Relaxed structures from a DFT study of NEt3 adsorbed on TiN(111), with a full layer of O in the places of the next N, and H on one O in three

They can include metastable forms and reference structures, such as a clean host or a free molecule. Learned potentials proposed many of the starting structures, and made any amorphous part.

A slab (C6H19N37O24Ti48), relaxed in vdW-DF2 with the first 48 atoms held:
134
Lattice="10.6041 0 0 -5.3021 9.1834 0 0 0 31.7688" pbc="T T F"
O 1.768 0 5.124
O 7.069 0 5.124
O -0.883 1.531 5.124
O 4.418 1.531 5.124
O 1.768 3.061 5.124
O 7.069 3.061 5.124
O -0.883 4.592 5.124
O 4.418 4.592 5.124
O -3.535 6.122 5.124
O 1.768 6.122 5.124
O -0.883 7.653 5.124
O 4.418 7.653 5.124
Ti 3.534 0 6.098
Ti 8.837 0 6.098
Ti 0.883 1.531 6.098
Ti 6.186 1.531 6.098
Ti -1.768 3.061 6.098
Ti 3.534 3.061 6.098
Ti 0.883 4.592 6.098
Ti 6.186 4.592 6.098
Ti -1.768 6.122 6.098
Ti 3.534 6.122 6.098
Ti -4.418 7.653 6.098
Ti 0.883 7.653 6.098
N 0 0 7.348
N 5.302 0 7.348
N 2.651 1.531 7.348
N 7.953 1.531 7.348
N 0 3.061 7.348
N 5.302 3.061 7.348
N -2.651 4.592 7.348
N 2.651 4.592 7.348
N 0 6.122 7.348
N 5.302 6.122 7.348
N -2.651 7.653 7.348
N 2.651 7.653 7.348
Ti 1.768 0 8.597
Ti 7.069 0 8.597
Ti -0.883 1.531 8.597
Ti 4.418 1.531 8.597
Ti 1.768 3.061 8.597
Ti 7.069 3.061 8.597
Ti -0.883 4.592 8.597
Ti 4.418 4.592 8.597
Ti -3.535 6.122 8.597
Ti 1.768 6.122 8.597
Ti -0.883 7.653 8.597
Ti 4.418 7.653 8.597
N 0.881 1.535 9.852
N 6.184 1.535 9.852
N -1.763 3.062 9.853
N 3.54 3.062 9.852
N 0.881 4.588 9.85
N 6.184 4.588 9.851
N -1.769 6.127 9.853
N 3.533 6.128 9.852
N -4.413 7.653 9.853
N 0.889 7.653 9.853
N -1.77 9.179 9.85
N 3.532 9.179 9.851
Ti 2.649 1.53 11.094
Ti 7.953 1.529 11.098
Ti 0.002 3.064 11.131
Ti 5.305 3.064 11.13
Ti -2.65 4.591 11.099
Ti 2.65 4.592 11.096
Ti -0.001 6.122 11.099
Ti 5.301 6.122 11.099
Ti -2.649 7.655 11.132
Ti 2.653 7.656 11.133
Ti 0 9.182 11.097
Ti 5.301 9.182 11.097
N -0.88 1.537 12.364
N 4.423 1.536 12.36
N 1.756 3.062 12.362
N 7.059 3.062 12.366
N -0.878 4.583 12.367
N 4.425 4.584 12.364
N -3.53 6.129 12.367
N 1.771 6.13 12.365
N -0.894 7.652 12.367
N 4.408 7.653 12.368
N -3.53 9.174 12.364
N 1.773 9.173 12.367
Ti 3.584 0.082 13.584
Ti 8.885 0.083 13.589
Ti 0.93 1.451 13.575
Ti 6.234 1.452 13.578
Ti 3.445 3.064 13.567
Ti 8.745 3.062 13.581
Ti 0.931 4.674 13.587
Ti 6.234 4.674 13.59
Ti -1.72 6.043 13.584
Ti 3.582 6.042 13.581
Ti 0.791 7.655 13.582
Ti 6.094 7.654 13.582
O 0.001 0.001 14.611
O 5.298 0 14.61
O 2.649 1.528 14.597
O 7.951 1.528 14.609
O 2.649 4.589 14.605
O 7.952 4.589 14.611
O 0.001 6.119 14.612
O 5.3 6.119 14.611
O 0 3.057 14.722
O 5.302 3.059 14.709
O -2.652 7.652 14.722
O 2.651 7.65 14.725
H 5.307 3.032 15.681
H -0.01 3.055 15.693
H 2.649 7.649 15.695
H -2.653 7.664 15.693
H 2.602 2.721 16.693
H 2.042 0.441 17.063
H 4.959 1.906 17.254
H -1.598 9.082 17.338
H 0.652 4.14 17.481
H 5.174 4.43 17.488
H 3.045 4.183 17.558
C 2.589 3.2 17.683
C 2.741 0.085 17.823
H 0.549 2.479 18.096
C 1.133 3.403 18.134
H 6.62 3.607 18.07
C 4.839 2.382 18.25
H -2.937 8.319 18.218
C 5.551 3.749 18.256
N 3.418 2.443 18.658
C 2.882 1.1 18.992
H 5.349 1.722 18.957
H 1.088 3.789 19.155
H 5.428 4.236 19.226
H 1.907 1.234 19.465
H 3.541 0.677 19.755

A slab (C6H19N37O24Ti48), relaxed in rev-vdW-DF2 with the first 48 atoms held:
134
Lattice="10.362 0 0 -5.181 8.9737 0 0 0 31.0434" pbc="T T F"
O 1.727 0 5.007
O 6.908 0 5.007
O -0.863 1.496 5.007
O 4.317 1.496 5.007
O 1.727 2.991 5.007
O 6.908 2.991 5.007
O -0.863 4.487 5.007
O 4.317 4.487 5.007
O -3.454 5.982 5.007
O 1.727 5.982 5.007
O -0.863 7.479 5.007
O 4.317 7.479 5.007
Ti 3.454 0 5.958
Ti 8.635 0 5.958
Ti 0.863 1.496 5.958
Ti 6.045 1.496 5.958
Ti -1.727 2.991 5.958
Ti 3.454 2.991 5.958
Ti 0.863 4.487 5.958
Ti 6.045 4.487 5.958
Ti -1.727 5.982 5.958
Ti 3.454 5.982 5.958
Ti -4.317 7.479 5.958
Ti 0.863 7.479 5.958
N 0 0 7.18
N 5.181 0 7.18
N 2.591 1.496 7.18
N 7.772 1.496 7.18
N 0 2.991 7.18
N 5.181 2.991 7.18
N -2.591 4.487 7.18
N 2.591 4.487 7.18
N 0 5.982 7.18
N 5.181 5.982 7.18
N -2.591 7.479 7.18
N 2.591 7.479 7.18
Ti 1.727 0 8.401
Ti 6.908 0 8.401
Ti -0.863 1.496 8.401
Ti 4.317 1.496 8.401
Ti 1.727 2.991 8.401
Ti 6.908 2.991 8.401
Ti -0.863 4.487 8.401
Ti 4.317 4.487 8.401
Ti -3.454 5.982 8.401
Ti 1.727 5.982 8.401
Ti -0.863 7.479 8.401
Ti 4.317 7.479 8.401
N 0.863 1.497 9.627
N 6.041 1.5 9.63
N -1.725 2.992 9.627
N 3.456 2.992 9.629
N 0.863 4.486 9.624
N 6.041 4.483 9.629
N -1.727 5.985 9.629
N 3.453 5.988 9.63
N -4.312 7.478 9.63
N 0.869 7.48 9.63
N -1.729 8.97 9.629
N 3.453 8.973 9.627
Ti 5.181 0.001 10.86
Ti 2.592 1.491 10.852
Ti 7.764 1.496 10.851
Ti 0.001 2.993 10.867
Ti 5.174 2.993 10.871
Ti 2.592 4.492 10.852
Ti 7.767 4.486 10.852
Ti 0.003 5.987 10.853
Ti 5.181 5.983 10.858
Ti -2.585 7.474 10.871
Ti 2.595 7.487 10.874
Ti -5.177 8.968 10.851
N -0.861 1.5 12.069
N 4.326 1.505 12.086
N 1.72 2.991 12.07
N 6.905 2.991 12.089
N -0.86 4.481 12.069
N 4.327 4.476 12.085
N -3.45 5.995 12.084
N 1.727 5.984 12.088
N -0.878 7.482 12.087
N 4.303 7.476 12.086
N -3.452 8.971 12.089
N 1.732 8.96 12.087
Ti 3.491 0.08 13.274
Ti 8.676 0.073 13.265
Ti 6.096 1.426 13.268
Ti 0.876 1.484 13.281
Ti 3.372 2.991 13.259
Ti 8.619 2.993 13.28
Ti 0.87 4.502 13.283
Ti 6.092 4.559 13.269
Ti -1.685 5.912 13.259
Ti 3.49 5.907 13.264
Ti 0.779 7.47 13.268
Ti 5.96 7.485 13.264
O -0.004 0.005 14.311
O 2.583 1.499 14.314
O 7.779 1.496 14.312
O -0.002 2.988 14.341
O -2.585 4.483 14.312
O 2.584 4.479 14.311
O -0.004 5.972 14.312
O 5.18 5.98 14.306
O -0.002 8.972 14.31
O 5.181 2.99 14.41
O -2.594 7.476 14.41
O 2.59 7.475 14.411
H 5.165 2.991 15.381
H -2.596 7.457 15.381
H 2.599 7.479 15.382
H -0.005 2.985 15.828
H 1.001 0.521 16.206
H 7.719 3.348 16.205
H 1.628 5.087 16.206
H 9.154 1.284 16.762
H 2.069 2.795 16.765
H -0.877 4.877 16.761
N -0.006 2.985 16.939
C 1.318 0.827 17.212
C 7.825 2.918 17.211
C 1.202 5.21 17.212
H 2.361 0.502 17.348
H 7.022 2.178 17.346
H 0.962 6.276 17.346
C -1.21 2.194 17.377
C 1.281 2.338 17.379
C -0.089 4.424 17.377
H 0.7 0.306 17.957
H 7.682 3.713 17.957
H 1.961 4.936 17.959
H -1.044 1.913 18.431
H 1.439 2.623 18.433
H -0.417 4.42 18.43

A slab (C6H19N37O24Ti48), relaxed in vdW-DF2 with the first 48 atoms held:
134
Lattice="10.6041 0 0 -5.3021 9.1834 0 0 0 31.7688" pbc="T T F"
O 1.768 0 5.124
O 7.069 0 5.124
O -0.883 1.531 5.124
O 4.418 1.531 5.124
O 1.768 3.061 5.124
O 7.069 3.061 5.124
O -0.883 4.592 5.124
O 4.418 4.592 5.124
O -3.535 6.122 5.124
O 1.768 6.122 5.124
O -0.883 7.653 5.124
O 4.418 7.653 5.124
Ti 3.534 0 6.098
Ti 8.837 0 6.098
Ti 0.883 1.531 6.098
Ti 6.186 1.531 6.098
Ti -1.768 3.061 6.098
Ti 3.534 3.061 6.098
Ti 0.883 4.592 6.098
Ti 6.186 4.592 6.098
Ti -1.768 6.122 6.098
Ti 3.534 6.122 6.098
Ti -4.418 7.653 6.098
Ti 0.883 7.653 6.098
N 0 0 7.348
N 5.302 0 7.348
N 2.651 1.531 7.348
N 7.953 1.531 7.348
N 0 3.061 7.348
N 5.302 3.061 7.348
N -2.651 4.592 7.348
N 2.651 4.592 7.348
N 0 6.122 7.348
N 5.302 6.122 7.348
N -2.651 7.653 7.348
N 2.651 7.653 7.348
Ti 1.768 0 8.597
Ti 7.069 0 8.597
Ti -0.883 1.531 8.597
Ti 4.418 1.531 8.597
Ti 1.768 3.061 8.597
Ti 7.069 3.061 8.597
Ti -0.883 4.592 8.597
Ti 4.418 4.592 8.597
Ti -3.535 6.122 8.597
Ti 1.768 6.122 8.597
Ti -0.883 7.653 8.597
Ti 4.418 7.653 8.597
N 0.883 1.533 9.848
N -1.765 3.062 9.849
N 0.883 4.59 9.847
N 6.182 1.536 9.854
N 3.536 3.062 9.852
N 6.182 4.587 9.853
N -1.767 6.124 9.852
N 3.533 6.129 9.854
N -4.412 7.653 9.854
N 0.89 7.655 9.854
N -1.769 9.178 9.853
N 3.534 9.182 9.851
Ti 5.303 0 11.107
Ti 2.651 1.523 11.097
Ti 7.944 1.532 11.095
Ti 0.001 3.063 11.127
Ti 5.29 3.064 11.13
Ti 2.652 4.598 11.097
Ti 7.948 4.588 11.097
Ti 0.006 6.127 11.097
Ti 5.302 6.123 11.104
Ti -2.642 7.644 11.131
Ti 2.66 7.668 11.133
Ti -5.296 9.177 11.095
N -0.882 1.532 12.347
N 1.765 3.061 12.348
N -0.882 4.589 12.348
N 4.427 1.539 12.369
N 7.068 3.06 12.37
N 4.428 4.582 12.368
N -3.531 6.133 12.367
N 1.767 6.123 12.369
N -0.896 7.657 12.37
N 4.405 7.65 12.368
N -3.533 9.182 12.37
N 1.772 9.17 12.371
Ti 3.577 0.095 13.587
Ti 8.885 0.085 13.575
Ti 0.897 1.521 13.596
Ti 6.25 1.45 13.581
Ti 3.44 3.062 13.569
Ti 8.822 3.063 13.596
Ti 0.89 4.606 13.598
Ti 6.245 4.676 13.583
Ti -1.717 6.041 13.569
Ti 3.576 6.032 13.577
Ti 0.784 7.641 13.581
Ti 6.086 7.665 13.576
O -0.001 0.008 14.624
O 2.642 1.534 14.628
O 7.963 1.534 14.627
O -0.001 3.058 14.638
O -2.644 4.585 14.626
O 2.642 4.585 14.624
O -0.001 6.109 14.627
O 5.302 6.12 14.616
O -0.001 9.182 14.62
O 5.303 3.06 14.725
O -2.653 7.651 14.725
O 2.651 7.65 14.726
H 5.286 3.06 15.694
H -2.652 7.629 15.693
H 2.66 7.658 15.694
H 0.008 3.052 16.251
H 1.02 0.546 16.603
H 7.94 3.427 16.605
H 1.671 5.178 16.603
H 9.377 1.358 17.145
H 2.094 2.824 17.143
H -0.838 4.968 17.149
N 0.01 3.05 17.324
C 1.342 0.853 17.597
C 8.046 2.995 17.599
C 1.247 5.302 17.599
H 2.377 0.527 17.729
H 7.246 2.262 17.732
H 1.012 6.36 17.734
C -1.226 2.254 17.763
C 1.317 2.377 17.761
C -0.061 4.518 17.765
H 0.729 0.346 18.345
H 7.914 3.78 18.346
H 1.994 5.022 18.344
H -1.061 1.973 18.806
H 1.479 2.661 18.804
H -0.385 4.514 18.809
